Relaxed structures from a DFT study of IrF2 adsorbed on Si-terminated IrSi(011) (axes b < a < c)

They can include metastable forms and reference structures, such as a clean host or a free molecule. Learned potentials proposed many of the starting structures, and made any amorphous part.

A slab (F2Ir49Si48, net moment 0.2 μB), relaxed in rev-vdW-DF2 with the first 48 atoms held:
99
Lattice="13.176 0 0 -5.5698 11.9409 0 0 0 22.5" pbc="T T F"
Si 6.923 2.416 6
Si -0.296 2.818 6
Si 2.237 5.401 6
Si 8.194 5.803 6
Si -2.449 8.386 6
Si 3.507 8.788 6
Si 6.04 11.371 6
Si -1.179 11.774 6
Ir 0.398 0.6 6.788
Ir 4.62 2.107 6.788
Ir 8.888 3.585 6.788
Ir -0.066 5.092 6.788
Ir 4.201 6.571 6.788
Ir 8.423 8.078 6.788
Ir -0.485 9.556 6.788
Ir 3.737 11.063 6.788
Ir 6.696 0.194 7.05
Ir 10.963 1.672 7.05
Ir 2.009 3.179 7.05
Ir 6.277 4.657 7.05
Ir -2.677 6.164 7.05
Ir 1.59 7.643 7.05
Ir 5.812 9.15 7.05
Ir -3.096 10.628 7.05
Si 2.703 0.961 7.837
Si 8.66 1.364 7.837
Si 11.193 3.947 7.837
Si 3.973 4.349 7.837
Si 6.506 6.932 7.837
Si -0.713 7.334 7.837
Si 1.82 9.917 7.837
Si 7.777 10.319 7.837
Si 12.434 0.724 8.916
Si 5.215 1.126 8.916
Si 7.747 3.709 8.916
Si 0.528 4.111 8.916
Si 3.061 6.694 8.916
Si 9.018 7.096 8.916
Si -1.625 9.68 8.916
Si 4.331 10.082 8.916
Ir 10.131 0.415 9.704
Ir 1.222 1.894 9.704
Ir 5.444 3.401 9.704
Ir 9.712 4.879 9.704
Ir 0.758 6.386 9.704
Ir 5.025 7.864 9.704
Ir -3.929 9.371 9.704
Ir 0.339 10.849 9.704
Ir 7.522 1.502 9.911
Ir -1.377 2.97 9.91
Ir 2.84 4.488 9.915
Ir 7.119 5.957 9.929
Ir -1.851 7.475 9.906
Ir 2.421 8.941 9.912
Ir 6.641 10.474 9.892
Ir -2.263 11.929 9.918
Si 3.507 2.271 10.747
Si 9.509 2.636 10.74
Si -1.165 5.249 10.725
Si 7.322 8.257 10.658
Si 0.122 8.623 10.74
Si 2.625 11.224 10.733
Si -4.543 11.596 10.741
Si 4.807 5.634 10.756
Si 0.105 2.129 11.883
Si 6.125 2.472 11.886
Si 8.576 5.05 11.858
Si 1.449 5.465 11.886
Si 3.889 8.069 11.892
Si -3.275 8.461 11.892
Si -0.803 11.081 11.886
Si 5.233 11.434 11.851
Ir 5.944 9.198 12.419
Ir -2.548 6.23 12.523
Ir 6.834 0.26 12.58
Ir 10.975 1.827 12.589
Ir 2.152 3.252 12.602
Ir 6.255 4.806 12.568
Ir 1.584 7.808 12.582
Ir -3.11 10.774 12.618
Ir 7.953 7.236 12.679
Ir 4.181 1.328 12.8
Ir 8.368 2.849 12.802
Ir -0.504 4.317 12.792
Ir 3.678 5.86 12.83
Ir -1.026 8.831 12.798
Ir 3.299 10.28 12.784
Ir 7.463 11.8 12.768
Si 9.097 0.61 13.418
Si 1.834 1.025 13.422
Si 4.405 3.605 13.438
Si 10.344 4.022 13.414
Si -0.3 6.595 13.405
Si 0.956 9.995 13.416
Si 5.657 7.011 13.523
Si 8.172 9.562 13.49
Ir 6.837 8.383 14.957
F 5.761 9.181 16.338
F 7.873 7.615 16.406

A slab (F2Ir49Si48), relaxed in rev-vdW-DF2 with the first 48 atoms held:
99
Lattice="13.176 0 0 -5.5698 11.9409 0 0 0 22.5" pbc="T T F"
Si 6.923 2.416 6
Si -0.296 2.818 6
Si 2.237 5.401 6
Si 8.194 5.803 6
Si -2.449 8.386 6
Si 3.507 8.788 6
Si 6.04 11.371 6
Si -1.179 11.774 6
Ir 0.398 0.6 6.788
Ir 4.62 2.107 6.788
Ir 8.888 3.585 6.788
Ir -0.066 5.092 6.788
Ir 4.201 6.571 6.788
Ir 8.423 8.078 6.788
Ir -0.485 9.556 6.788
Ir 3.737 11.063 6.788
Ir 6.696 0.194 7.05
Ir 10.963 1.672 7.05
Ir 2.009 3.179 7.05
Ir 6.277 4.657 7.05
Ir -2.677 6.164 7.05
Ir 1.59 7.643 7.05
Ir 5.812 9.15 7.05
Ir -3.096 10.628 7.05
Si 2.703 0.961 7.837
Si 8.66 1.364 7.837
Si 11.193 3.947 7.837
Si 3.973 4.349 7.837
Si 6.506 6.932 7.837
Si -0.713 7.334 7.837
Si 1.82 9.917 7.837
Si 7.777 10.319 7.837
Si 12.434 0.724 8.916
Si 5.215 1.126 8.916
Si 7.747 3.709 8.916
Si 0.528 4.111 8.916
Si 3.061 6.694 8.916
Si 9.018 7.096 8.916
Si -1.625 9.68 8.916
Si 4.331 10.082 8.916
Ir 10.131 0.415 9.704
Ir 1.222 1.894 9.704
Ir 5.444 3.401 9.704
Ir 9.712 4.879 9.704
Ir 0.758 6.386 9.704
Ir 5.025 7.864 9.704
Ir -3.929 9.371 9.704
Ir 0.339 10.849 9.704
Ir 7.521 1.503 9.915
Ir -1.377 2.979 9.916
Ir 7.128 5.963 9.912
Ir -1.859 7.466 9.914
Ir 2.426 8.952 9.901
Ir 6.64 10.459 9.902
Ir -2.261 11.933 9.912
Ir 2.86 4.513 9.965
Si 3.512 2.267 10.748
Si 9.501 2.657 10.747
Si 4.876 5.64 10.714
Si 0.104 8.641 10.713
Si 2.622 11.231 10.742
Si -4.557 11.605 10.736
Si -1.215 5.262 10.763
Si 7.319 8.24 10.751
Si 1.359 5.418 11.843
Si 3.948 8.089 11.83
Si 0.092 2.126 11.889
Si 6.124 2.505 11.892
Si 8.587 5.137 11.909
Si -3.257 8.432 11.907
Si -0.782 11.077 11.889
Si 5.242 11.453 11.878
Ir 1.644 7.776 12.459
Ir 6.836 0.272 12.589
Ir 10.96 1.842 12.6
Ir 2.133 3.225 12.6
Ir 6.246 4.858 12.612
Ir 5.951 9.241 12.557
Ir -3.086 10.775 12.565
Ir 3.571 5.798 12.712
Ir -2.533 6.246 12.655
Ir 4.195 1.331 12.801
Ir 8.352 2.878 12.801
Ir -0.516 4.322 12.801
Ir 7.948 7.305 12.833
Ir -0.989 8.798 12.789
Ir 3.3 10.27 12.793
Ir 7.479 11.813 12.792
Si 9.082 0.621 13.411
Si 1.85 1.024 13.41
Si 4.391 3.623 13.434
Si 10.325 4.032 13.438
Si 8.192 9.582 13.422
Si 0.963 9.98 13.404
Si -0.238 6.606 13.523
Si 5.585 7.03 13.511
Ir 2.66 7.058 14.823
F 4.778 7.349 15.047
F 0.616 6.59 15.076

A slab (F2Ir49Si48), relaxed in rev-vdW-DF2 with the first 48 atoms held:
99
Lattice="13.176 0 0 -5.5698 11.9409 0 0 0 22.5" pbc="T T F"
Si 6.923 2.416 6
Si -0.296 2.818 6
Si 2.237 5.401 6
Si 8.194 5.803 6
Si -2.449 8.386 6
Si 3.507 8.788 6
Si 6.04 11.371 6
Si -1.179 11.774 6
Ir 0.398 0.6 6.788
Ir 4.62 2.107 6.788
Ir 8.888 3.585 6.788
Ir -0.066 5.092 6.788
Ir 4.201 6.571 6.788
Ir 8.423 8.078 6.788
Ir -0.485 9.556 6.788
Ir 3.737 11.063 6.788
Ir 6.696 0.194 7.05
Ir 10.963 1.672 7.05
Ir 2.009 3.179 7.05
Ir 6.277 4.657 7.05
Ir -2.677 6.164 7.05
Ir 1.59 7.643 7.05
Ir 5.812 9.15 7.05
Ir -3.096 10.628 7.05
Si 2.703 0.961 7.837
Si 8.66 1.364 7.837
Si 11.193 3.947 7.837
Si 3.973 4.349 7.837
Si 6.506 6.932 7.837
Si -0.713 7.334 7.837
Si 1.82 9.917 7.837
Si 7.777 10.319 7.837
Si 12.434 0.724 8.916
Si 5.215 1.126 8.916
Si 7.747 3.709 8.916
Si 0.528 4.111 8.916
Si 3.061 6.694 8.916
Si 9.018 7.096 8.916
Si -1.625 9.68 8.916
Si 4.331 10.082 8.916
Ir 10.131 0.415 9.704
Ir 1.222 1.894 9.704
Ir 5.444 3.401 9.704
Ir 9.712 4.879 9.704
Ir 0.758 6.386 9.704
Ir 5.025 7.864 9.704
Ir -3.929 9.371 9.704
Ir 0.339 10.849 9.704
Ir 7.526 1.509 9.909
Ir -1.377 2.974 9.917
Ir 2.838 4.5 9.889
Ir 7.109 5.956 9.907
Ir -1.847 7.487 9.91
Ir 2.425 8.946 9.918
Ir 6.644 10.464 9.905
Ir -2.268 11.921 9.965
Si 3.505 2.292 10.701
Si -1.171 5.264 10.731
Si 7.308 8.255 10.718
Si 2.641 11.23 10.734
Si 9.511 2.644 10.754
Si 4.816 5.639 10.755
Si 0.132 8.621 10.761
Si -4.567 11.603 10.8
Si 0.116 2.127 11.895
Si 6.154 2.525 11.881
Si 8.601 5.114 11.869
Si 1.456 5.53 11.876
Si 3.919 8.129 11.885
Si -3.251 8.53 11.903
Si -0.794 11.093 11.88
Si 5.301 11.486 11.887
Ir 2.175 3.314 12.511
Ir 6.85 0.294 12.553
Ir 10.99 1.882 12.621
Ir 6.293 4.849 12.608
Ir -2.524 6.278 12.557
Ir 1.614 7.847 12.624
Ir 5.992 9.262 12.581
Ir 4.191 1.36 12.736
Ir 8.001 7.3 12.725
Ir -3.075 10.841 12.704
Ir 8.38 2.897 12.819
Ir -0.48 4.345 12.789
Ir 3.694 5.896 12.819
Ir -0.998 8.867 12.827
Ir 3.331 10.325 12.797
Ir 7.524 11.865 12.888
Si 9.11 0.657 13.409
Si 4.404 3.634 13.404
Si 10.361 4.076 13.421
Si -0.273 6.621 13.416
Si 5.681 7.05 13.417
Si 0.988 10.038 13.416
Si 1.897 1.167 13.502
Si 8.177 9.53 13.574
F 1.815 1.179 15.237
Ir -4.223 11.082 15.209
F 8.496 9.087 15.3

A slab (F2Ir49Si48), relaxed in rev-vdW-DF2 with the first 48 atoms held:
99
Lattice="13.176 0 0 -5.5698 11.9409 0 0 0 22.5" pbc="T T F"
Si 6.923 2.416 6
Si -0.296 2.818 6
Si 2.237 5.401 6
Si 8.194 5.803 6
Si -2.449 8.386 6
Si 3.507 8.788 6
Si 6.04 11.371 6
Si -1.179 11.774 6
Ir 0.398 0.6 6.788
Ir 4.62 2.107 6.788
Ir 8.888 3.585 6.788
Ir -0.066 5.092 6.788
Ir 4.201 6.571 6.788
Ir 8.423 8.078 6.788
Ir -0.485 9.556 6.788
Ir 3.737 11.063 6.788
Ir 6.696 0.194 7.05
Ir 10.963 1.672 7.05
Ir 2.009 3.179 7.05
Ir 6.277 4.657 7.05
Ir -2.677 6.164 7.05
Ir 1.59 7.643 7.05
Ir 5.812 9.15 7.05
Ir -3.096 10.628 7.05
Si 2.703 0.961 7.837
Si 8.66 1.364 7.837
Si 11.193 3.947 7.837
Si 3.973 4.349 7.837
Si 6.506 6.932 7.837
Si -0.713 7.334 7.837
Si 1.82 9.917 7.837
Si 7.777 10.319 7.837
Si 12.434 0.724 8.916
Si 5.215 1.126 8.916
Si 7.747 3.709 8.916
Si 0.528 4.111 8.916
Si 3.061 6.694 8.916
Si 9.018 7.096 8.916
Si -1.625 9.68 8.916
Si 4.331 10.082 8.916
Ir 10.131 0.415 9.704
Ir 1.222 1.894 9.704
Ir 5.444 3.401 9.704
Ir 9.712 4.879 9.704
Ir 0.758 6.386 9.704
Ir 5.025 7.864 9.704
Ir -3.929 9.371 9.704
Ir 0.339 10.849 9.704
Ir 7.528 1.504 9.914
Ir -1.376 2.974 9.883
Ir 2.837 4.49 9.913
Ir 7.116 5.962 9.917
Ir -1.843 7.475 9.925
Ir 2.42 8.938 9.901
Ir 6.637 10.46 9.907
Ir -2.263 11.931 9.912
Si 3.508 2.278 10.732
Si 9.503 2.647 10.739
Si 4.823 5.64 10.743
Si 7.314 8.246 10.731
Si 2.675 11.198 10.74
Si -4.557 11.608 10.732
Si -1.172 5.246 10.755
Si 0.137 8.616 10.756
Si 6.161 2.504 11.84
Si 0.136 2.159 11.869
Si 8.606 5.111 11.898
Si 1.466 5.487 11.887
Si 3.895 8.162 11.883
Si -3.228 8.459 11.884
Si -0.786 11.065 11.861
Si 5.231 11.487 11.902
Ir 6.786 0.244 12.418
Ir 11.012 1.881 12.502
Ir 2.173 3.28 12.61
Ir 6.315 4.819 12.601
Ir -2.53 6.24 12.609
Ir 1.613 7.838 12.593
Ir 5.947 9.266 12.569
Ir -3.076 10.803 12.583
Ir 4.205 1.353 12.774
Ir 8.398 2.807 12.819
Ir -0.474 4.341 12.83
Ir 3.707 5.878 12.801
Ir 7.994 7.323 12.791
Ir -0.992 8.856 12.825
Ir 7.495 11.842 12.785
Ir 3.319 10.408 12.9
Si 1.871 1.056 13.409
Si 4.432 3.626 13.41
Si 10.363 4.006 13.441
Si -0.266 6.617 13.43
Si 5.668 7.044 13.397
Si 8.212 9.604 13.407
Si 0.999 9.948 13.567
Si 9.33 0.642 13.858
Ir 1.742 11.69 14.854
F 10.11 0.75 15.292
F 6.604 0.318 16.513

A slab (F2Ir49Si48), relaxed in rev-vdW-DF2 with the first 48 atoms held:
99
Lattice="13.176 0 0 -5.5698 11.9409 0 0 0 22.5" pbc="T T F"
Si 6.923 2.416 6
Si -0.296 2.818 6
Si 2.237 5.401 6
Si 8.194 5.803 6
Si -2.449 8.386 6
Si 3.507 8.788 6
Si 6.04 11.371 6
Si -1.179 11.774 6
Ir 0.398 0.6 6.788
Ir 4.62 2.107 6.788
Ir 8.888 3.585 6.788
Ir -0.066 5.092 6.788
Ir 4.201 6.571 6.788
Ir 8.423 8.078 6.788
Ir -0.485 9.556 6.788
Ir 3.737 11.063 6.788
Ir 6.696 0.194 7.05
Ir 10.963 1.672 7.05
Ir 2.009 3.179 7.05
Ir 6.277 4.657 7.05
Ir -2.677 6.164 7.05
Ir 1.59 7.643 7.05
Ir 5.812 9.15 7.05
Ir -3.096 10.628 7.05
Si 2.703 0.961 7.837
Si 8.66 1.364 7.837
Si 11.193 3.947 7.837
Si 3.973 4.349 7.837
Si 6.506 6.932 7.837
Si -0.713 7.334 7.837
Si 1.82 9.917 7.837
Si 7.777 10.319 7.837
Si 12.434 0.724 8.916
Si 5.215 1.126 8.916
Si 7.747 3.709 8.916
Si 0.528 4.111 8.916
Si 3.061 6.694 8.916
Si 9.018 7.096 8.916
Si -1.625 9.68 8.916
Si 4.331 10.082 8.916
Ir 10.131 0.415 9.704
Ir 1.222 1.894 9.704
Ir 5.444 3.401 9.704
Ir 9.712 4.879 9.704
Ir 0.758 6.386 9.704
Ir 5.025 7.864 9.704
Ir -3.929 9.371 9.704
Ir 0.339 10.849 9.704
Ir 7.559 1.536 9.949
Ir -1.369 2.995 9.93
Ir 2.84 4.493 9.908
Ir 7.112 5.963 9.917
Ir -1.85 7.47 9.946
Ir 2.437 8.956 9.9
Ir 6.642 10.457 9.915
Ir -2.256 11.939 9.915
Si 3.508 2.276 10.743
Si 4.801 5.652 10.746
Si 0.156 8.618 10.724
Si -4.556 11.612 10.746
Si 9.546 2.661 10.792
Si -1.215 5.287 10.804
Si 7.313 8.242 10.781
Si 2.633 11.231 10.757
Si 8.603 5.174 11.77
Si 0.109 2.155 11.87
Si 6.118 2.493 11.857
Si 1.453 5.541 11.909
Si 3.945 8.149 11.884
Si -3.235 8.481 11.883
Si -0.753 11.108 11.896
Si 5.266 11.481 11.89
Ir 1.634 7.858 12.547
Ir 6.859 0.301 12.615
Ir 10.971 1.894 12.648
Ir 2.17 3.305 12.57
Ir 6.296 4.835 12.594
Ir 5.995 9.272 12.624
Ir -3.065 10.826 12.578
Ir -2.565 6.306 12.74
Ir -0.996 8.822 12.745
Ir 4.205 1.366 12.812
Ir 8.289 2.895 12.796
Ir -0.452 4.365 12.795
Ir 3.705 5.899 12.826
Ir 3.337 10.33 12.821
Ir 7.501 11.864 12.813
Ir 8.019 7.365 12.93
Si 9.097 0.676 13.429
Si 1.869 1.09 13.414
Si 4.406 3.65 13.428
Si 0.972 10.007 13.405
Si 5.661 7.067 13.456
Si 8.245 9.648 13.458
Si -0.254 6.646 13.62
Si 10.689 3.901 13.852
Ir 8.772 5.024 14.203
F -0.096 6.649 15.23
F 7.917 5.243 15.913

A slab (F2Ir49Si48), relaxed in rev-vdW-DF2 with the first 48 atoms held:
99
Lattice="13.176 0 0 -5.5698 11.9409 0 0 0 22.5" pbc="T T F"
Si 6.923 2.416 6
Si -0.296 2.818 6
Si 2.237 5.401 6
Si 8.194 5.803 6
Si -2.449 8.386 6
Si 3.507 8.788 6
Si 6.04 11.371 6
Si -1.179 11.774 6
Ir 0.398 0.6 6.788
Ir 4.62 2.107 6.788
Ir 8.888 3.585 6.788
Ir -0.066 5.092 6.788
Ir 4.201 6.571 6.788
Ir 8.423 8.078 6.788
Ir -0.485 9.556 6.788
Ir 3.737 11.063 6.788
Ir 6.696 0.194 7.05
Ir 10.963 1.672 7.05
Ir 2.009 3.179 7.05
Ir 6.277 4.657 7.05
Ir -2.677 6.164 7.05
Ir 1.59 7.643 7.05
Ir 5.812 9.15 7.05
Ir -3.096 10.628 7.05
Si 2.703 0.961 7.837
Si 8.66 1.364 7.837
Si 11.193 3.947 7.837
Si 3.973 4.349 7.837
Si 6.506 6.932 7.837
Si -0.713 7.334 7.837
Si 1.82 9.917 7.837
Si 7.777 10.319 7.837
Si 12.434 0.724 8.916
Si 5.215 1.126 8.916
Si 7.747 3.709 8.916
Si 0.528 4.111 8.916
Si 3.061 6.694 8.916
Si 9.018 7.096 8.916
Si -1.625 9.68 8.916
Si 4.331 10.082 8.916
Ir 10.131 0.415 9.704
Ir 1.222 1.894 9.704
Ir 5.444 3.401 9.704
Ir 9.712 4.879 9.704
Ir 0.758 6.386 9.704
Ir 5.025 7.864 9.704
Ir -3.929 9.371 9.704
Ir 0.339 10.849 9.704
Ir 7.521 1.5 9.901
Ir -1.379 2.973 9.938
Ir 2.835 4.49 9.907
Ir 7.115 5.961 9.907
Ir -1.851 7.478 9.908
Ir 2.421 8.936 9.905
Ir 6.639 10.462 9.907
Ir -2.262 11.93 9.912
Si 3.514 2.273 10.734
Si -1.192 5.274 10.729
Si 4.817 5.637 10.732
Si 7.322 8.241 10.732
Si 2.632 11.23 10.728
Si -4.557 11.606 10.741
Si 9.489 2.648 10.759
Si 0.13 8.621 10.754
Si 0.074 2.141 11.853
Si 6.165 2.487 11.877
Si 8.624 5.115 11.883
Si 1.46 5.5 11.876
Si 3.905 8.114 11.88
Si -3.227 8.492 11.878
Si -0.779 11.109 11.888
Si 5.213 11.469 11.897
Ir 6.867 0.277 12.561
Ir 10.943 1.8 12.583
Ir 2.142 3.276 12.571
Ir 6.308 4.827 12.557
Ir -2.517 6.289 12.596
Ir 1.603 7.821 12.612
Ir 5.97 9.244 12.556
Ir -3.086 10.821 12.602
Ir 4.195 1.36 12.795
Ir 8.413 2.888 12.849
Ir -0.502 4.336 12.757
Ir 3.698 5.87 12.8
Ir 8.008 7.316 12.795
Ir -0.989 8.874 12.818
Ir 3.323 10.308 12.751
Ir 7.48 11.85 12.794
Si 1.85 1.073 13.406
Si 4.416 3.634 13.395
Si -0.281 6.614 13.434
Si 5.678 7.029 13.4
Si 8.21 9.604 13.409
Si 0.992 10.026 13.429
Si 10.347 4.192 13.586
Si 8.957 0.612 13.797
Ir 10.111 2.449 14.963
F 8.946 0.064 15.359
F 10.693 2.52 16.762
